Relaxed surfaces of YMn2B2C (I4/mmm)

Miller indices refer to the conventional cell with roughly a = 3.6 Å, c = 10.5 Å. A slab's termination, or an adsorbate's site, needn't be the most stable one. Unless it was free, the lattice is the bulk crystal's, which may come from another functional.

A (103) slab (16 B, 8 C, 16 Mn and 8 Y atoms), relaxed in r2SCAN:
48
Lattice="3.5879 0 0 0 15.6216 0 0 0 25.7011" pbc="T T F"
Mn 1.794 2.557 8.004
B 1.794 0.469 8.085
Mn 0 9.814 8.354
C 1.794 14.874 8.828
B 0 3.356 9.011
Y 1.794 5.7 9.139
B 0 7.743 9.109
Y 0 13.179 9.112
B 1.794 10.851 9.235
Mn 0 0.869 9.277
Mn 1.794 8.641 9.749
C 0 4.244 10.169
C 1.794 11.85 10.289
Mn 1.794 15.139 10.813
Mn 0 7.427 11.117
B 0 5.226 11.261
B 1.794 12.91 11.309
Y 1.794 2.911 11.4
B 0 0.571 11.626
Y 0 10.63 11.679
B 1.794 8.409 12.01
Mn 0 13.961 12.178
Mn 1.794 6.173 12.254
C 0 1.622 12.655
C 1.794 9.45 13.047
Mn 0 4.899 13.449
Mn 1.794 12.733 13.524
B 0 2.663 13.692
Y 1.794 0.442 14.024
B 1.794 10.501 14.077
Y 0 8.161 14.303
B 1.794 5.846 14.441
B 0 13.783 14.394
Mn 1.794 3.645 14.586
Mn 0 11.555 14.889
C 0 14.843 15.414
C 1.794 6.829 15.533
Mn 0 2.431 15.953
Mn 1.794 10.203 16.426
B 0 0.221 16.467
B 1.794 3.329 16.594
Y 0 5.372 16.563
Y 1.794 13.515 16.591
B 1.794 7.717 16.691
C 0 11.82 16.875
Mn 1.794 1.259 17.349
B 0 10.603 17.619
Mn 0 8.515 17.699
